Relaxed structures from a DFT study of a vacancy of S in free-standing monolayer PdS2 (pentagonal)

They can include metastable forms and reference structures, such as a clean host or a free molecule. Learned potentials proposed many of the starting structures, and made any amorphous part.

A slab (Pd24S47, charge -2), relaxed in r2SCAN+rVV10:
71
Lattice="16.2222 11.0517 0 -16.2222 11.0517 0 0 0 17" pbc="T T F"
S 2.689 15.045 7.627
S -2.667 3.977 7.738
S -6.492 6.719 7.736
S -1.097 6.756 7.729
S -13.568 9.517 7.713
S -8.113 9.508 7.701
S -2.736 9.524 7.717
S 2.679 9.506 7.694
S -6.533 12.297 7.745
S -1.147 12.302 7.686
S 4.276 12.261 7.671
S 8.154 15.003 7.724
S -2.735 15.106 7.745
S 4.275 17.814 7.653
S -1.162 17.891 7.75
S 4.287 6.723 7.764
S 9.692 6.77 7.79
S 8.093 9.484 7.77
S -11.99 12.296 7.754
S -8.123 15.054 7.784
S 2.629 3.95 7.914
S 9.728 12.136 7.876
S 13.556 9.784 8.016
Pd -8.656 6.114 8.326
Pd -11.394 8.904 8.318
Pd -0.581 8.919 8.348
Pd 2.121 11.675 8.307
Pd 10.301 14.312 8.332
Pd 4.837 14.423 8.286
Pd -0.58 14.456 8.318
Pd 2.133 17.195 8.307
Pd -3.238 6.126 8.376
Pd 2.129 6.144 8.436
Pd 7.533 6.14 8.44
Pd -5.971 8.89 8.376
Pd 4.819 8.891 8.376
Pd -14.146 11.657 8.413
Pd -8.685 11.658 8.359
Pd -3.28 11.683 8.359
Pd 7.51 11.652 8.373
Pd -5.973 14.449 8.42
Pd -3.282 17.267 8.434
Pd -0.629 3.353 8.55
Pd 4.81 3.369 8.459
Pd 10.226 8.917 8.519
Pd -0.553 19.98 8.503
Pd 14.299 12.108 8.682
S -3.716 2.589 8.856
S 1.577 13.833 8.928
S 5.401 16.57 8.921
S -5.362 5.436 8.97
S -0.003 5.538 9.035
S -9.243 8.272 8.959
S -3.825 8.29 9.019
S 1.563 8.312 9.009
S -10.84 11.044 8.985
S -5.42 11.052 9.014
S -0.023 11.081 8.971
S 5.351 11.054 9.007
S -9.247 13.798 9.038
S -3.817 13.84 9.027
S 6.976 13.809 8.975
S -0.016 16.6 8.959
S 1.6 19.327 9.027
S 5.386 5.527 9.087
S 6.957 8.295 9.067
S -5.423 16.611 9.081
S -3.805 19.448 9.133
S 1.496 2.69 9.188
S 16.215 11.051 9.256
S 10.592 11.033 9.373

A slab (Pd24S47, charge -2, net moment 2 μB), relaxed in r2SCAN+rVV10:
71
Lattice="16.2222 11.0517 0 -16.2222 11.0517 0 0 0 17" pbc="T T F"
S -13.575 9.543 7.74
S 13.51 9.566 7.706
S 9.659 6.754 7.821
S -8.137 9.505 7.84
S -2.714 9.503 7.842
S -6.547 12.275 7.824
S -2.707 15.031 7.785
S -1.126 17.811 7.762
S 4.241 17.826 7.828
S -2.684 3.91 7.909
S -6.524 6.727 7.889
S -1.081 6.737 7.9
S 8.084 9.527 7.905
S -11.996 12.311 7.895
S -1.109 12.275 7.853
S 4.276 12.276 7.94
S 9.706 12.267 7.924
S -8.151 15.041 7.876
S 8.112 15.036 7.914
S 2.678 15.053 7.879
S 4.273 6.752 7.983
S 2.686 9.511 7.975
S 2.651 3.978 8.053
Pd -0.61 19.993 8.33
Pd -11.421 8.93 8.448
Pd -14.193 11.699 8.368
Pd -3.274 17.188 8.389
Pd -8.691 6.146 8.511
Pd -3.239 6.11 8.496
Pd 7.533 6.14 8.541
Pd -5.983 8.894 8.492
Pd -0.582 8.906 8.545
Pd 10.252 8.906 8.463
Pd -8.698 11.657 8.48
Pd -3.27 11.661 8.464
Pd -5.985 14.429 8.46
Pd -0.572 14.438 8.483
Pd 4.827 14.443 8.534
Pd 2.095 17.23 8.479
S -0.312 0.22 8.618
Pd 4.821 3.382 8.601
Pd 2.12 6.146 8.648
Pd 4.837 8.909 8.608
Pd 13.071 11.625 8.632
Pd 2.124 11.68 8.577
Pd 7.543 11.681 8.579
Pd 10.269 14.402 8.581
Pd -0.562 3.325 8.654
S -3.798 19.35 8.989
S 1.518 19.422 9.044
S -9.271 8.303 9.122
S -3.827 8.282 9.124
S 10.865 11.031 9.129
S -10.856 11.059 9.125
S -5.42 11.054 9.103
S -3.829 13.823 9.084
S -5.413 16.585 9.075
S -0.054 16.609 9.11
S 5.365 16.612 9.127
S -3.769 2.753 9.235
S -5.383 5.514 9.171
S -0.028 5.508 9.223
S 7.001 8.292 9.208
S -0.035 11.071 9.191
S 5.391 11.066 9.241
S -9.237 13.8 9.172
S 1.564 13.842 9.18
S 6.979 13.84 9.2
S 1.552 2.674 9.294
S 5.404 5.53 9.253
S 1.556 8.302 9.266

A slab (Pd24S47, charge -2), relaxed in HSE06:
71
Lattice="16.2796 11.0471 0 -16.2796 11.0471 0 0 0 17" pbc="T T F"
S -2.683 3.989 7.684
S -6.533 6.714 7.706
S 4.296 6.724 7.707
S -1.111 6.763 7.666
S -13.607 9.497 7.725
S -8.144 9.5 7.68
S -2.743 9.53 7.68
S 2.697 9.513 7.66
S -12.041 12.284 7.718
S -6.567 12.29 7.714
S -1.157 12.304 7.69
S 4.284 12.264 7.688
S -8.145 15.045 7.745
S 2.704 15.039 7.674
S 8.178 14.995 7.729
S 4.278 17.799 7.689
S 9.717 6.766 7.773
S 8.133 9.49 7.77
S -2.731 15.098 7.77
S -1.169 17.865 7.803
S 2.637 3.939 7.855
S 9.743 12.131 7.873
S 13.618 9.735 8
Pd -8.688 6.112 8.314
Pd -3.251 6.132 8.308
Pd 2.135 6.14 8.35
Pd -11.435 8.9 8.309
Pd -5.996 8.887 8.323
Pd -0.587 8.918 8.284
Pd 4.834 8.887 8.326
Pd -8.721 11.655 8.311
Pd -3.295 11.681 8.326
Pd 2.128 11.67 8.291
Pd 10.335 14.308 8.295
Pd -0.58 14.449 8.338
Pd 4.856 14.419 8.303
Pd 2.139 17.187 8.341
Pd 4.82 3.366 8.391
Pd 7.556 6.137 8.384
Pd 7.536 11.649 8.368
Pd -14.199 11.65 8.371
Pd -5.999 14.44 8.381
Pd -3.299 17.254 8.441
Pd -0.644 3.364 8.476
Pd 10.263 8.913 8.499
Pd -0.551 19.97 8.506
Pd 14.348 12.125 8.631
S -3.737 2.62 8.796
S -5.373 5.442 8.896
S 0.005 5.552 8.936
S -9.278 8.273 8.922
S -3.849 8.294 8.942
S 1.556 8.303 8.914
S -10.874 11.05 8.929
S -5.438 11.046 8.947
S -0.019 11.068 8.924
S 1.576 13.818 8.928
S 5.431 16.567 8.921
S 5.403 5.525 8.999
S 6.968 8.285 9.005
S 5.375 11.041 8.973
S -9.293 13.797 8.961
S -3.849 13.83 8.993
S 6.998 13.807 8.962
S -5.451 16.598 9.037
S -0.011 16.588 8.984
S 1.606 19.325 9.029
S 1.486 2.694 9.104
S -3.824 19.437 9.111
S -0.01 0.014 9.181
S 10.64 11.023 9.34

A slab (Pd24S47, charge +1, net moment 1 μB), relaxed in HSE06:
71
Lattice="16.2796 11.0471 0 -16.2796 11.0471 0 0 0 17" pbc="T T F"
S 13.476 9.489 7.787
S -13.638 9.555 7.824
S -2.677 3.914 7.919
S 2.703 4.002 7.904
S -6.567 6.733 7.878
S -1.138 6.718 7.859
S 4.272 6.764 7.925
S 9.705 6.755 7.887
S -8.166 9.515 7.862
S -2.714 9.502 7.852
S 2.703 9.521 7.921
S 8.129 9.516 7.878
S -12.055 12.279 7.948
S -6.588 12.267 7.869
S -1.135 12.278 7.897
S 4.286 12.29 7.914
S 9.749 12.296 7.872
S -8.169 15.035 7.881
S -2.726 15.027 7.881
S 8.162 15.034 7.916
S 2.694 15.064 7.947
S -1.141 17.816 7.919
S 4.261 17.803 7.867
Pd -14.259 11.726 8.427
Pd -0.642 20.022 8.393
Pd 4.84 3.386 8.533
Pd -8.72 6.144 8.508
Pd -3.285 6.109 8.476
Pd 2.127 6.142 8.54
Pd 7.559 6.146 8.518
Pd -11.469 8.917 8.473
Pd -6.01 8.892 8.483
Pd -0.571 8.886 8.514
Pd 4.856 8.916 8.542
Pd 10.287 8.908 8.494
Pd -8.741 11.666 8.504
Pd -3.293 11.655 8.493
Pd 7.592 11.668 8.52
Pd -6.016 14.419 8.496
Pd -0.58 14.436 8.541
Pd 4.853 14.444 8.539
Pd -3.296 17.181 8.503
Pd 2.115 17.229 8.543
S -0.289 0.229 8.55
Pd -0.536 3.359 8.598
Pd 13.08 11.61 8.57
Pd 2.137 11.672 8.551
Pd 10.312 14.423 8.558
S -0.04 5.504 9.142
S -9.315 8.3 9.105
S -3.853 8.269 9.088
S -10.894 11.044 9.15
S -5.448 11.045 9.115
S 10.918 11.067 9.073
S -3.867 13.804 9.126
S -5.443 16.569 9.13
S 5.404 16.605 9.141
S -3.859 19.331 9.109
S 1.504 19.426 9.091
S -3.788 2.74 9.213
S 1.609 2.804 9.204
S -5.431 5.541 9.16
S 5.415 5.534 9.159
S 1.574 8.3 9.18
S 7.011 8.303 9.152
S -0.02 11.045 9.153
S 5.438 11.07 9.153
S -9.287 13.818 9.151
S 1.566 13.828 9.19
S 7.013 13.82 9.159
S -0.021 16.601 9.181

A slab (Pd24S47), relaxed in HSE06:
71
Lattice="16.2796 11.0471 0 -16.2796 11.0471 0 0 0 17" pbc="T T F"
S -13.661 9.549 7.766
S -8.172 9.513 7.845
S -2.721 9.505 7.83
S 13.505 9.517 7.838
S 4.248 17.808 7.849
S -2.658 3.881 7.937
S 2.686 3.997 7.939
S -6.558 6.72 7.883
S -1.121 6.711 7.859
S 4.271 6.767 7.935
S 9.698 6.763 7.89
S 8.132 9.526 7.919
S -12.107 12.282 7.926
S -6.601 12.271 7.858
S -1.135 12.301 7.891
S 4.279 12.292 7.946
S 9.748 12.274 7.92
S -8.175 15.038 7.884
S 8.163 15.031 7.926
S -2.724 15.056 7.855
S -1.134 17.893 7.919
S 2.696 9.526 7.95
S 2.687 15.077 7.955
S -0.707 0.823 8.281
Pd -11.483 8.925 8.434
Pd -14.293 11.734 8.379
Pd -0.64 20.068 8.441
Pd 4.821 3.381 8.536
Pd -8.72 6.144 8.503
Pd -3.262 6.091 8.475
Pd 7.555 6.144 8.529
Pd -6.012 8.887 8.468
Pd -0.584 8.889 8.501
Pd 10.285 8.909 8.529
Pd -8.758 11.665 8.481
Pd -3.295 11.665 8.465
Pd -6.018 14.424 8.481
Pd -0.589 14.467 8.53
Pd 4.846 14.45 8.55
Pd -3.291 17.21 8.499
Pd 2.105 17.248 8.545
Pd -0.507 3.277 8.603
Pd 2.123 6.139 8.558
Pd 4.849 8.916 8.567
Pd 13.114 11.592 8.636
Pd 2.125 11.682 8.568
Pd 7.583 11.674 8.558
Pd 10.318 14.405 8.569
S -0.03 5.478 9.137
S -9.331 8.303 9.081
S -3.855 8.262 9.061
S -10.924 11.048 9.116
S -5.445 11.043 9.086
S -0.034 11.054 9.146
S 10.916 11.055 9.137
S -9.301 13.808 9.138
S -3.863 13.818 9.09
S -5.435 16.572 9.111
S 5.399 16.616 9.125
S -3.854 19.343 9.136
S 1.516 19.456 9.091
S -3.788 2.731 9.234
S 1.608 2.758 9.221
S -5.406 5.52 9.152
S 5.41 5.528 9.163
S 1.548 8.293 9.183
S 7.003 8.299 9.173
S 5.427 11.071 9.187
S 1.55 13.844 9.194
S 7.005 13.831 9.173
S -0.034 16.647 9.178

A slab (Pd24S47), relaxed in HSE06:
71
Lattice="16.2796 11.0471 0 -16.2796 11.0471 0 0 0 17" pbc="T T F"
S -1.136 6.697 7.829
S 9.697 6.766 7.838
S -8.176 9.513 7.832
S -2.721 9.499 7.813
S 13.502 9.537 7.778
S -13.664 9.565 7.77
S -6.598 12.272 7.822
S -8.175 15.043 7.836
S -2.72 15.05 7.824
S -2.684 3.886 7.91
S 2.684 3.999 7.874
S -6.571 6.728 7.873
S 4.264 6.77 7.896
S 2.691 9.525 7.914
S 8.128 9.534 7.859
S -12.085 12.289 7.871
S -1.137 12.289 7.861
S 4.272 12.301 7.912
S 9.752 12.295 7.874
S 8.158 15.041 7.909
S 2.682 15.082 7.941
S 4.232 17.825 7.85
S -1.141 17.865 7.869
Pd -11.49 8.938 8.435
Pd -3.297 11.661 8.439
Pd -14.284 11.751 8.369
Pd -6.02 14.427 8.441
Pd -3.295 17.205 8.446
Pd -0.664 20.067 8.403
Pd 4.824 3.388 8.481
Pd -3.275 6.094 8.456
Pd 2.12 6.133 8.51
Pd -8.731 6.152 8.493
Pd 7.553 6.152 8.476
Pd -6.017 8.893 8.454
Pd -0.582 8.877 8.478
Pd 4.846 8.92 8.521
Pd 10.286 8.915 8.46
Pd -8.755 11.669 8.451
Pd 2.122 11.679 8.539
Pd 7.586 11.678 8.511
Pd -0.587 14.455 8.505
Pd 4.84 14.457 8.528
Pd 2.089 17.253 8.531
Pd -0.53 3.273 8.568
Pd 13.118 11.61 8.615
Pd 10.31 14.418 8.556
S -0.458 0.43 8.735
S -3.859 8.265 9.048
S -0.037 5.45 9.089
S -5.42 5.533 9.146
S 5.411 5.534 9.118
S -9.335 8.311 9.076
S 7.004 8.306 9.116
S -0.037 11.043 9.117
S -10.919 11.068 9.088
S -5.45 11.05 9.062
S 5.43 11.073 9.139
S 10.932 11.062 9.066
S -9.303 13.817 9.091
S -3.867 13.817 9.057
S 7.001 13.831 9.146
S -5.442 16.577 9.069
S -0.051 16.633 9.148
S 5.387 16.623 9.114
S -3.859 19.347 9.06
S 1.487 19.463 9.071
S -3.794 2.746 9.23
S 1.603 2.777 9.17
S 1.553 8.287 9.153
S 1.55 13.839 9.173

A slab (Pd24S47, charge -1, net moment 1 μB), relaxed in HSE06:
71
Lattice="16.2796 11.0471 0 -16.2796 11.0471 0 0 0 17" pbc="T T F"
S -2.664 3.986 7.638
S -1.114 6.755 7.685
S -2.736 9.53 7.726
S -1.153 12.296 7.747
S -6.555 6.723 7.783
S 4.277 6.724 7.823
S 9.711 6.782 7.815
S -13.604 9.503 7.849
S -8.153 9.507 7.793
S 2.696 9.505 7.764
S 8.119 9.5 7.848
S -12.051 12.27 7.848
S -6.578 12.294 7.808
S 4.281 12.263 7.798
S -8.151 15.048 7.823
S 2.712 15.035 7.773
S -2.728 15.1 7.804
S -1.126 17.839 7.787
S 4.289 17.798 7.808
S 2.654 3.942 7.902
S 13.672 9.746 7.927
S 9.719 12.164 7.937
S 8.168 14.995 7.851
Pd -3.26 6.123 8.294
Pd -0.587 8.908 8.349
Pd -0.621 3.356 8.449
Pd -8.693 6.116 8.433
Pd 2.118 6.122 8.431
Pd -11.434 8.9 8.44
Pd -5.996 8.89 8.396
Pd 4.83 8.886 8.434
Pd -8.727 11.662 8.426
Pd -3.295 11.682 8.381
Pd 2.123 11.662 8.386
Pd 10.326 14.337 8.384
Pd -0.58 14.445 8.395
Pd 4.856 14.418 8.423
Pd -5.996 14.451 8.442
Pd 2.145 17.181 8.435
Pd -3.271 17.274 8.431
Pd 4.823 3.364 8.481
Pd 7.557 6.144 8.459
Pd 10.271 8.94 8.519
Pd -14.215 11.659 8.487
Pd 7.528 11.653 8.469
Pd -0.533 19.946 8.52
S -3.722 2.604 8.729
Pd 14.278 12.052 8.743
S -5.372 5.464 8.96
S -0.043 5.526 8.98
S -9.276 8.277 9.044
S -3.841 8.274 8.969
S 1.547 8.291 9.009
S -5.433 11.049 9.025
S -0.032 11.058 8.996
S -3.844 13.841 9.04
S 1.566 13.814 9.013
S -0.016 16.585 9.034
S 5.428 16.567 9.049
S 5.408 5.521 9.091
S 6.975 8.288 9.096
S 5.372 11.038 9.081
S -10.877 11.05 9.067
S -9.289 13.81 9.062
S 6.996 13.803 9.091
S -5.422 16.622 9.057
S 1.598 19.316 9.128
S -3.796 19.488 9.065
S 1.497 2.725 9.16
S -0.039 22.063 9.29
S 10.67 11.041 9.362

A slab (Pd24S47, charge -1, net moment 1 μB), relaxed in HSE06:
71
Lattice="16.2796 11.0471 0 -16.2796 11.0471 0 0 0 17" pbc="T T F"
S -13.601 9.54 7.664
S -8.147 9.494 7.727
S -2.709 9.486 7.731
S -11.96 12.288 7.677
S -6.552 12.275 7.698
S -8.144 15.056 7.745
S 2.71 3.98 7.783
S -6.563 6.709 7.815
S -1.121 6.655 7.776
S 4.276 6.756 7.846
S 9.698 6.776 7.793
S 13.522 9.621 7.841
S -1.123 12.289 7.778
S -2.707 15.077 7.753
S 4.253 17.815 7.78
S -1.159 17.92 7.843
S 2.682 9.506 7.876
S 8.104 9.537 7.914
S 4.263 12.282 7.905
S 8.137 15.011 7.915
S 2.685 15.067 7.862
S -2.708 3.846 7.962
S 9.698 12.251 8.044
Pd -11.444 8.928 8.341
Pd -14.143 11.72 8.259
Pd -8.698 11.657 8.333
Pd -3.276 11.657 8.342
Pd -5.993 14.43 8.348
Pd 4.87 3.376 8.365
Pd -8.724 6.14 8.447
Pd -3.254 6.077 8.422
Pd 2.133 6.1 8.441
Pd 7.557 6.145 8.431
Pd -0.58 8.85 8.41
Pd -5.998 8.883 8.361
Pd -0.581 14.462 8.424
Pd -3.298 17.229 8.414
Pd 2.101 17.25 8.438
Pd -0.618 20.113 8.39
Pd -0.516 3.191 8.537
Pd 4.826 8.899 8.511
Pd 10.248 8.907 8.525
Pd 2.108 11.666 8.489
Pd 4.828 14.448 8.502
Pd 7.524 11.676 8.583
Pd 10.279 14.414 8.613
S -0.139 0.388 8.719
Pd 12.947 11.663 8.755
S -10.854 11.072 8.949
S -0.012 5.391 9.017
S -9.297 8.311 8.999
S -3.847 8.264 8.976
S -5.427 11.046 8.951
S -0.049 11.026 9.044
S -9.263 13.804 8.979
S -3.846 13.815 8.965
S -5.442 16.576 9.011
S 1.543 19.454 8.98
S 1.653 2.727 9.074
S -5.413 5.536 9.106
S 5.418 5.511 9.066
S 1.544 8.253 9.099
S 6.976 8.276 9.127
S 1.546 13.836 9.101
S -0.042 16.643 9.063
S 5.389 16.619 9.064
S -3.847 19.365 9.067
S 5.367 11.051 9.175
S 6.966 13.839 9.177
S -3.844 2.8 9.336
S 10.754 11.008 9.321

A slab (Pd24S47, charge -2), relaxed in HSE06:
71
Lattice="16.2796 11.0471 0 -16.2796 11.0471 0 0 0 17" pbc="T T F"
S -13.595 9.458 7.711
S 9.712 6.751 7.805
S -8.138 9.506 7.824
S 8.132 9.525 7.848
S -12.044 12.299 7.812
S -6.562 12.283 7.814
S -1.142 12.277 7.85
S -8.157 15.039 7.822
S 2.697 15.013 7.792
S 8.138 15.03 7.848
S -2.715 15.059 7.821
S 4.273 17.799 7.784
S 2.644 3.952 7.95
S -6.543 6.745 7.889
S -1.127 6.738 7.948
S 4.269 6.736 7.873
S -2.731 9.509 7.889
S 2.684 9.498 7.875
S 13.65 9.647 7.918
S 4.274 12.262 7.85
S 9.717 12.268 7.916
S -1.157 17.857 7.861
S -2.736 3.961 8.01
Pd -14.195 11.58 8.311
S -1.033 1.119 8.433
Pd -11.425 8.918 8.374
Pd -8.724 11.667 8.423
Pd -6.004 14.438 8.445
Pd 4.847 14.421 8.444
Pd 2.119 17.183 8.414
Pd -0.468 19.991 8.433
Pd 4.829 3.37 8.48
Pd -8.712 6.138 8.453
Pd 7.562 6.141 8.454
Pd -5.999 8.911 8.496
Pd -0.585 8.905 8.527
Pd 4.84 8.893 8.484
Pd 10.287 8.906 8.452
Pd -3.291 11.674 8.473
Pd 2.126 11.661 8.484
Pd 7.555 11.669 8.492
Pd -0.578 14.441 8.466
Pd -3.285 17.211 8.453
Pd -3.28 6.135 8.578
Pd 2.128 6.125 8.555
Pd 10.273 14.418 8.558
Pd -0.603 3.382 8.655
Pd 12.99 11.685 8.711
S -10.885 11.063 9.018
S 5.406 16.583 9.041
S 1.504 2.633 9.133
S 5.421 5.527 9.113
S -9.284 8.294 9.065
S 1.562 8.288 9.149
S 6.998 8.289 9.089
S 5.405 11.046 9.109
S -5.445 11.074 9.093
S -0.021 11.068 9.125
S -9.291 13.809 9.068
S -3.854 13.837 9.073
S 1.579 13.825 9.081
S 6.989 13.826 9.1
S -5.449 16.59 9.078
S -0.023 16.6 9.071
S -3.817 19.378 9.056
S 1.641 19.364 9.054
S -5.437 5.526 9.172
S 0.002 5.541 9.229
S -3.861 8.312 9.165
S 10.814 11.025 9.175
S -3.881 2.792 9.289

A slab (Pd24S47, charge +1, net moment 1 μB), relaxed in r2SCAN+rVV10:
71
Lattice="16.2222 11.0517 0 -16.2222 11.0517 0 0 0 17" pbc="T T F"
S -6.541 6.728 7.85
S -1.107 6.71 7.823
S 9.669 6.765 7.846
S -8.156 9.514 7.814
S -2.709 9.511 7.779
S 13.445 9.521 7.813
S -13.629 9.552 7.762
S -6.575 12.275 7.81
S -1.116 12.303 7.846
S -8.158 15.041 7.833
S -2.716 15.061 7.801
S 4.239 17.811 7.847
S -2.645 3.878 7.931
S 2.672 4.003 7.907
S 4.26 6.771 7.901
S 2.678 9.531 7.92
S 8.084 9.524 7.868
S -12.052 12.278 7.917
S 4.267 12.3 7.924
S 9.709 12.295 7.886
S 8.116 15.033 7.909
S -1.111 17.89 7.879
S 2.666 15.083 7.951
S -0.707 0.825 8.393
Pd -11.444 8.924 8.442
Pd -5.992 8.89 8.443
Pd -14.238 11.739 8.364
Pd -3.281 11.668 8.429
Pd -5.998 14.426 8.443
Pd -0.638 20.064 8.424
Pd 4.808 3.378 8.518
Pd -8.695 6.145 8.501
Pd -3.251 6.091 8.45
Pd 2.117 6.142 8.549
Pd 7.528 6.144 8.499
Pd -0.579 8.889 8.478
Pd 10.243 8.908 8.497
Pd -8.728 11.668 8.467
Pd 7.551 11.674 8.536
Pd -0.587 14.47 8.512
Pd -3.276 17.212 8.467
Pd -0.501 3.265 8.61
Pd 4.831 8.918 8.553
Pd 2.116 11.685 8.562
Pd 10.277 14.417 8.561
Pd 4.825 14.455 8.56
Pd 2.096 17.254 8.56
Pd 13.077 11.592 8.664
S -3.829 8.266 9.034
S -5.4 5.531 9.143
S -0.039 5.473 9.134
S -9.288 8.306 9.098
S -10.887 11.046 9.137
S -5.432 11.048 9.068
S -0.047 11.054 9.145
S 10.87 11.055 9.093
S -9.254 13.815 9.137
S -3.841 13.82 9.067
S -5.421 16.571 9.091
S -3.84 19.34 9.128
S 1.507 19.468 9.108
S -3.768 2.729 9.224
S 1.631 2.765 9.238
S 5.387 5.527 9.155
S 1.552 8.298 9.194
S 6.988 8.298 9.169
S 5.399 11.07 9.193
S 1.545 13.843 9.216
S 6.983 13.827 9.193
S -0.048 16.647 9.191
S 5.372 16.619 9.157

A slab (Pd24S47, charge +1, net moment 1 μB), relaxed in rev-vdW-DF2:
71
Lattice="16.3053 11.1023 0 -16.3053 11.1023 0 0 0 17" pbc="T T F"
S -1.115 6.747 7.805
S -6.575 6.761 7.838
S 9.718 6.799 7.843
S -13.692 9.589 7.76
S -8.193 9.56 7.808
S -2.721 9.558 7.771
S 13.526 9.572 7.814
S -6.61 12.334 7.807
S -1.125 12.361 7.837
S -8.195 15.112 7.83
S -2.726 15.131 7.798
S 4.26 17.892 7.843
S -2.658 3.902 7.913
S 2.687 4.019 7.899
S 4.28 6.802 7.893
S 2.698 9.575 7.906
S 8.133 9.569 7.865
S -12.112 12.335 7.911
S 4.29 12.356 7.914
S 9.759 12.351 7.881
S 8.163 15.103 7.899
S 2.687 15.151 7.941
S -1.118 17.968 7.874
S -0.721 0.852 8.339
Pd -3.267 6.121 8.443
Pd -6.022 8.931 8.445
Pd -11.5 8.962 8.446
Pd -3.297 11.72 8.433
Pd -14.31 11.784 8.362
Pd -0.633 20.148 8.433
Pd 4.832 3.39 8.521
Pd -8.736 6.171 8.502
Pd 2.127 6.168 8.545
Pd 7.568 6.171 8.505
Pd -0.582 8.93 8.472
Pd 10.299 8.949 8.505
Pd -8.771 11.721 8.471
Pd 7.594 11.726 8.54
Pd -6.026 14.491 8.45
Pd -0.587 14.533 8.513
Pd -3.289 17.288 8.472
Pd -0.509 3.286 8.596
Pd 4.858 8.956 8.552
Pd 2.129 11.736 8.559
Pd 4.853 14.518 8.56
Pd 10.332 14.482 8.562
Pd 2.11 17.327 8.563
Pd 13.149 11.651 8.671
S -3.85 8.3 9.044
S -0.038 5.5 9.138
S -5.422 5.554 9.149
S -9.335 8.339 9.11
S -10.936 11.091 9.148
S -5.455 11.094 9.083
S 10.929 11.103 9.115
S -3.862 13.879 9.084
S -5.443 16.644 9.105
S -3.858 19.426 9.142
S 1.518 19.545 9.125
S -3.786 2.743 9.23
S 1.627 2.766 9.24
S 5.418 5.547 9.165
S 1.558 8.33 9.195
S 7.022 8.332 9.183
S -0.042 11.1 9.153
S 5.432 11.115 9.202
S -9.303 13.874 9.151
S 1.554 13.899 9.221
S 7.02 13.886 9.204
S -0.042 16.714 9.203
S 5.407 16.688 9.168
